Relaxed structures from a DFT study of Al(CH3CH(CH2)CH3)(N(CH3)2) adsorbed on Al/Sc-terminated Al3Sc(111)

They can include metastable forms and reference structures, such as a clean host or a free molecule. Learned potentials proposed many of the starting structures, and made any amorphous part.

A slab (Al49C6H15NSc16), relaxed in rev-vdW-DF2 with the first 32 atoms held:
87
Lattice="11.5808 0 0 -5.7904 10.0292 0 0 0 27.5" pbc="T T F"
Sc 0 0 6
Al 2.895 0 6
Sc 5.79 0 6
Al 8.686 0 6
Al -1.448 2.507 6
Al 1.448 2.507 6
Al 4.343 2.507 6
Al 7.238 2.507 6
Sc -2.895 5.015 6
Al 0 5.015 6
Sc 2.895 5.015 6
Al 5.79 5.015 6
Al -4.343 7.522 6
Al -1.448 7.522 6
Al 1.448 7.522 6
Al 4.343 7.522 6
Al 1.448 0.836 8.364
Al 4.343 0.836 8.364
Al 7.238 0.836 8.364
Al 10.133 0.836 8.364
Sc 0 3.343 8.364
Al 2.895 3.343 8.364
Sc 5.79 3.343 8.364
Al 8.686 3.343 8.364
Al -1.448 5.85 8.364
Al 1.448 5.85 8.364
Al 4.343 5.85 8.364
Al 7.238 5.85 8.364
Sc -2.895 8.358 8.364
Al 0 8.358 8.364
Sc 2.895 8.358 8.364
Al 5.79 8.358 8.364
Sc 2.898 1.668 10.702
Sc 8.682 1.677 10.704
Sc -0.006 6.687 10.714
Sc 5.794 6.684 10.705
Al -0.002 1.702 10.756
Al 5.786 1.709 10.787
Al -1.432 4.16 10.76
Al 1.431 4.174 10.818
Al 4.34 4.178 10.805
Al 7.2 4.161 10.774
Al -2.898 6.714 10.765
Al 2.896 6.696 10.806
Al -4.311 9.174 10.76
Al -1.471 9.182 10.767
Al 1.464 9.2 10.75
Al 4.309 9.177 10.761
Sc -5.785 10.025 13.042
Sc 8.681 5.009 13.063
Al 1.513 7.596 13.114
Sc 0 10.015 13.1
Al 8.696 0.001 13.221
Al -1.439 2.508 13.229
Al 1.413 2.461 13.16
Al 4.386 2.495 13.216
Al -0.045 4.952 13.226
Al 5.816 4.969 13.198
Al -1.472 7.514 13.181
Al 4.369 7.572 13.177
Al -2.903 9.999 13.241
Al 7.235 2.501 13.271
Sc 2.883 5.015 13.322
Al -4.324 7.535 13.258
Al 1.186 6.184 15.326
H 0.466 9.368 15.493
N 2.731 5.083 15.652
H 1.489 3.37 15.929
H 4.124 6.675 15.915
H 3.218 3.094 16.264
H 4.775 5.053 16.257
C 3.878 5.694 16.347
H -1.153 9.238 16.265
C 2.395 3.829 16.355
C -0.084 9.404 16.46
H 2.537 8.526 16.636
H -0.87 6.784 16.725
H 5.838 0.387 16.872
C 0.211 6.901 16.917
H 2.22 4.011 17.434
H 3.666 5.832 17.426
C 0.503 8.34 17.393
C 1.998 8.587 17.6
H 0.452 6.196 17.736
H 2.187 9.589 18.015
H 2.439 7.846 18.284
H 0.003 8.472 18.373

A slab (Al49C6H15NSc16), relaxed in rev-vdW-DF2 with the first 32 atoms held:
87
Lattice="11.5808 0 0 -5.7904 10.0292 0 0 0 27.5" pbc="T T F"
Sc 0 0 6
Al 2.895 0 6
Sc 5.79 0 6
Al 8.686 0 6
Al -1.448 2.507 6
Al 1.448 2.507 6
Al 4.343 2.507 6
Al 7.238 2.507 6
Sc -2.895 5.015 6
Al 0 5.015 6
Sc 2.895 5.015 6
Al 5.79 5.015 6
Al -4.343 7.522 6
Al -1.448 7.522 6
Al 1.448 7.522 6
Al 4.343 7.522 6
Al 1.448 0.836 8.364
Al 4.343 0.836 8.364
Al 7.238 0.836 8.364
Al 10.133 0.836 8.364
Sc 0 3.343 8.364
Al 2.895 3.343 8.364
Sc 5.79 3.343 8.364
Al 8.686 3.343 8.364
Al -1.448 5.85 8.364
Al 1.448 5.85 8.364
Al 4.343 5.85 8.364
Al 7.238 5.85 8.364
Sc -2.895 8.358 8.364
Al 0 8.358 8.364
Sc 2.895 8.358 8.364
Al 5.79 8.358 8.364
Sc 2.897 1.68 10.695
Sc 8.677 1.674 10.706
Sc 0.004 6.682 10.707
Sc 5.788 6.683 10.712
Al -0.009 1.676 10.804
Al 5.791 1.7 10.762
Al -1.419 4.154 10.77
Al 1.413 4.162 10.763
Al 4.371 4.164 10.762
Al 7.211 4.163 10.762
Al -2.889 6.717 10.768
Al 2.893 6.722 10.763
Al -4.329 9.184 10.825
Al -1.465 9.174 10.758
Al 1.482 9.178 10.775
Al 4.336 9.198 10.806
Sc 2.886 5.016 13.048
Al 2.935 0.095 13.132
Sc 8.684 5.002 13.061
Sc -0.002 10.027 13.07
Al -1.446 2.537 13.218
Al 4.368 2.536 13.22
Al 1.432 2.565 13.164
Al -0.012 4.994 13.25
Al 5.78 4.972 13.234
Al 7.187 7.432 13.208
Al -1.462 7.52 13.194
Al 4.276 7.505 13.16
Al 2.86 10.009 13.23
Al 7.225 2.505 13.262
Al 1.452 7.535 13.254
Sc -5.779 10.015 13.337
Al -3.904 9.037 15.286
N -5.587 9.89 15.656
H -0.898 9.354 15.762
H 1.057 1.795 15.924
H 4.981 8.032 15.924
H 4.015 9.469 16.342
C 0.302 1.14 16.383
H 3.52 1.314 16.371
H -0.665 1.678 16.361
C 5.031 9.034 16.377
H -2.425 7.52 16.69
C -2.652 8.598 16.769
C -1.34 9.406 16.785
C 4.197 0.849 17.108
H 5.133 1.43 17.105
H 0.579 0.978 17.444
H 5.317 8.921 17.442
H -0.089 7.755 17.47
H -3.174 8.733 17.736
C -0.312 8.798 17.743
H 0.634 9.365 17.726
H 3.734 0.951 18.104
H -0.694 8.804 18.777

A slab (Al49C6H15NSc16), relaxed in rev-vdW-DF2 with the first 32 atoms held:
87
Lattice="11.5808 0 0 -5.7904 10.0292 0 0 0 27.5" pbc="T T F"
Sc 0 0 6
Al 2.895 0 6
Sc 5.79 0 6
Al 8.686 0 6
Al -1.448 2.507 6
Al 1.448 2.507 6
Al 4.343 2.507 6
Al 7.238 2.507 6
Sc -2.895 5.015 6
Al 0 5.015 6
Sc 2.895 5.015 6
Al 5.79 5.015 6
Al -4.343 7.522 6
Al -1.448 7.522 6
Al 1.448 7.522 6
Al 4.343 7.522 6
Al 1.448 0.836 8.364
Al 4.343 0.836 8.364
Al 7.238 0.836 8.364
Al 10.133 0.836 8.364
Sc 0 3.343 8.364
Al 2.895 3.343 8.364
Sc 5.79 3.343 8.364
Al 8.686 3.343 8.364
Al -1.448 5.85 8.364
Al 1.448 5.85 8.364
Al 4.343 5.85 8.364
Al 7.238 5.85 8.364
Sc -2.895 8.358 8.364
Al 0 8.358 8.364
Sc 2.895 8.358 8.364
Al 5.79 8.358 8.364
Sc 2.898 1.665 10.694
Sc 8.672 1.671 10.706
Sc -0.009 6.685 10.718
Sc 5.789 6.692 10.703
Al -0.014 1.691 10.756
Al 5.786 1.709 10.763
Al -1.433 4.16 10.768
Al 1.421 4.167 10.825
Al 4.34 4.187 10.792
Al 7.19 4.163 10.775
Al -2.901 6.72 10.766
Al 2.896 6.691 10.799
Al -4.33 9.182 10.763
Al -1.482 9.172 10.767
Al 1.465 9.18 10.756
Al 4.303 9.171 10.781
Sc -0.006 0.009 13.092
Sc 5.788 0.008 13.052
Al 1.514 2.416 13.134
Sc 8.671 5.023 13.065
Al 1.466 7.593 13.143
Al -1.437 2.54 13.171
Al 4.398 2.505 13.154
Al 5.801 4.998 13.202
Al -0.063 5.085 13.233
Al -4.339 7.545 13.25
Al -1.482 7.543 13.245
Al 4.342 7.558 13.228
Al -2.898 9.988 13.206
Al 2.884 10.02 13.235
Al 7.226 2.517 13.265
Sc 2.873 5.017 13.318
Al 1.156 3.844 15.305
H 0.427 0.647 15.478
N 2.695 4.957 15.638
H 4.084 3.363 15.91
H 1.458 6.674 15.907
H 10.392 0.788 16.256
C 3.833 4.342 16.345
H 4.731 4.983 16.27
C 2.355 6.208 16.343
H 3.182 6.939 16.269
C -0.119 0.617 16.448
H 2.507 1.489 16.608
H -0.894 3.241 16.709
C 0.188 3.122 16.895
H 5.799 9.636 16.864
C 0.477 1.682 17.373
H 3.607 4.199 17.42
H 2.163 6.02 17.419
C 1.972 1.429 17.574
H 0.432 3.825 17.716
H 2.158 0.426 17.988
H 2.419 2.168 18.256
H -0.018 1.555 18.356

A slab (Al49C6H15NSc16), relaxed in rev-vdW-DF2 with the first 32 atoms held:
87
Lattice="11.5808 0 0 -5.7904 10.0292 0 0 0 27.5" pbc="T T F"
Sc 0 0 6
Al 2.895 0 6
Sc 5.79 0 6
Al 8.686 0 6
Al -1.448 2.507 6
Al 1.448 2.507 6
Al 4.343 2.507 6
Al 7.238 2.507 6
Sc -2.895 5.015 6
Al 0 5.015 6
Sc 2.895 5.015 6
Al 5.79 5.015 6
Al -4.343 7.522 6
Al -1.448 7.522 6
Al 1.448 7.522 6
Al 4.343 7.522 6
Al 1.448 0.836 8.364
Al 4.343 0.836 8.364
Al 7.238 0.836 8.364
Al 10.133 0.836 8.364
Sc 0 3.343 8.364
Al 2.895 3.343 8.364
Sc 5.79 3.343 8.364
Al 8.686 3.343 8.364
Al -1.448 5.85 8.364
Al 1.448 5.85 8.364
Al 4.343 5.85 8.364
Al 7.238 5.85 8.364
Sc -2.895 8.358 8.364
Al 0 8.358 8.364
Sc 2.895 8.358 8.364
Al 5.79 8.358 8.364
Sc 2.889 1.684 10.705
Sc 8.681 1.672 10.704
Sc 0.007 6.688 10.694
Sc 5.783 6.695 10.712
Al -0.01 1.724 10.778
Al 5.791 1.718 10.784
Al -1.457 4.179 10.796
Al 1.414 4.165 10.762
Al 4.366 4.17 10.758
Al 7.235 4.177 10.805
Al -2.899 6.715 10.824
Al 2.895 6.728 10.767
Al -4.322 9.191 10.763
Al -1.47 9.196 10.758
Al 1.464 9.19 10.765
Al 4.31 9.184 10.764
Sc 5.785 0.005 13.101
Sc 11.566 0.011 13.063
Al 0.033 4.966 13.147
Sc 2.889 5.013 13.052
Al 5.741 4.968 13.15
Al -1.336 7.516 13.133
Al -1.429 2.511 13.216
Al 4.347 2.525 13.236
Al 7.213 2.498 13.23
Al 1.483 7.546 13.209
Al 4.304 7.543 13.24
Al 7.129 7.54 13.205
Al -2.918 10.004 13.154
Al 1.434 2.514 13.267
Sc -2.901 5.042 13.336
Al 2.88 10.017 13.25
Al -2.814 7.173 15.282
H -0.413 9.185 15.53
N -2.897 5.285 15.65
H 3.098 0.213 15.829
H -0.79 5.127 15.927
H 6.57 5.3 15.92
H 5.464 0.84 16.176
H -1.702 3.654 16.339
H 7.358 3.76 16.343
C -1.725 4.759 16.375
C 7.471 4.86 16.374
C -0.664 9.842 16.39
C -2.162 9.795 16.697
C -2.665 8.353 16.88
H -0.071 9.463 17.24
H -3.679 8.372 17.325
H -1.745 5.064 17.441
H 7.512 5.168 17.438
H -2.027 7.83 17.619
H 3.65 1.681 17.753
C 3.309 0.645 17.911
H 2.226 0.669 18.105
H 3.806 0.256 18.815

A slab (Al49C6H15NSc16), relaxed in rev-vdW-DF2 with the first 32 atoms held:
87
Lattice="11.5808 0 0 -5.7904 10.0292 0 0 0 27.5" pbc="T T F"
Sc 0 0 6
Al 2.895 0 6
Sc 5.79 0 6
Al 8.686 0 6
Al -1.448 2.507 6
Al 1.448 2.507 6
Al 4.343 2.507 6
Al 7.238 2.507 6
Sc -2.895 5.015 6
Al 0 5.015 6
Sc 2.895 5.015 6
Al 5.79 5.015 6
Al -4.343 7.522 6
Al -1.448 7.522 6
Al 1.448 7.522 6
Al 4.343 7.522 6
Al 1.448 0.836 8.364
Al 4.343 0.836 8.364
Al 7.238 0.836 8.364
Al 10.133 0.836 8.364
Sc 0 3.343 8.364
Al 2.895 3.343 8.364
Sc 5.79 3.343 8.364
Al 8.686 3.343 8.364
Al -1.448 5.85 8.364
Al 1.448 5.85 8.364
Al 4.343 5.85 8.364
Al 7.238 5.85 8.364
Sc -2.895 8.358 8.364
Al 0 8.358 8.364
Sc 2.895 8.358 8.364
Al 5.79 8.358 8.364
Sc 2.891 1.677 10.703
Sc 8.688 1.668 10.702
Sc 0.005 6.684 10.703
Sc 5.784 6.686 10.708
Al -0.004 1.708 10.79
Al 5.789 1.704 10.757
Al -1.449 4.178 10.809
Al 1.408 4.161 10.777
Al 4.357 4.159 10.758
Al 7.224 4.173 10.818
Al -2.895 6.695 10.805
Al 2.891 6.713 10.762
Al -4.328 9.2 10.754
Al -1.481 9.178 10.76
Al 1.48 9.174 10.76
Al 4.322 9.185 10.768
Sc 0.007 10.027 13.042
Sc 2.891 5.011 13.063
Al -4.285 7.592 13.108
Sc 5.792 10.019 13.115
Al 2.908 0 13.218
Al -1.406 2.502 13.213
Al 4.351 2.508 13.227
Al 7.206 2.463 13.166
Al 0.025 4.976 13.209
Al 5.742 4.951 13.212
Al 4.323 7.515 13.172
Al -1.421 7.575 13.169
Al 2.888 9.999 13.242
Al 1.446 2.504 13.274
Sc 8.674 5.023 13.333
Al 1.467 7.536 13.256
Al 6.92 6.165 15.315
H -5.175 9.246 15.492
N 8.51 5.14 15.659
H 7.436 3.319 15.931
H -1.875 6.884 15.935
H 4.348 7.822 15.904
H 10.794 0.16 16.135
H 9.172 3.219 16.319
H -1.045 5.352 16.303
C 8.28 3.871 16.374
C -2.014 5.882 16.371
C 5.731 9.392 16.363
C 5.031 8.084 16.739
C 6.034 6.932 16.926
H -5.204 9.75 17.183
H 8.056 4.05 17.445
H -2.262 6.001 17.444
H 5.526 6.077 17.415
H 6.832 7.243 17.628
H 3.428 9.102 17.824
C 4.158 8.291 17.981
H 3.6 7.375 18.227
H 4.778 8.554 18.854
